Relaxed structures from a DFT study of gaseous Ir(CO)(PH3); name: carbonyl(phosphine)iridium

They can include metastable forms and fragments. An ion may have rearranged or come apart. Learned potentials proposed many of the starting structures.

The neutral form of Ir(CO)(PH3) (1 C, 3 H, 1 Ir, 1 O and 1 P atoms, doublet), relaxed in ωB97X-D3(BJ):
7
pbc="F F F"
Ir -0.032 -0.338 -0.841
C -0.006 -1.113 -2.557
O 0.021 -1.589 -3.594
P -0.006 0.562 1.274
H 0.228 1.941 1.436
H 0.945 0.084 2.196
H -1.151 0.453 2.086

The cation of Ir(CO)(PH3) (1 C, 3 H, 1 Ir, 1 O and 1 P atoms, charge +1, singlet), relaxed in ωB97X-D3(BJ):
7
pbc="F F F"
Ir -1.257 -1.055 -0.262
C -0.067 -0.919 -1.611
O 0.685 -0.828 -2.455
P -0.067 0.406 0.842
H 0.075 1.667 0.247
H 1.252 0.035 1.137
H -0.62 0.694 2.101

The anion of Ir(CO)(PH3) (1 C, 3 H, 1 Ir, 1 O and 1 P atoms, charge -1, singlet), relaxed in ωB97X-D3(BJ):
7
pbc="F F F"
Ir -1.019 -0.329 -0.789
C -0.142 -0.73 -2.32
O 0.664 -0.922 -3.156
P -0.203 0.328 1.11
H 0.645 1.468 1.041
H 0.755 -0.542 1.702
H -0.701 0.727 2.412
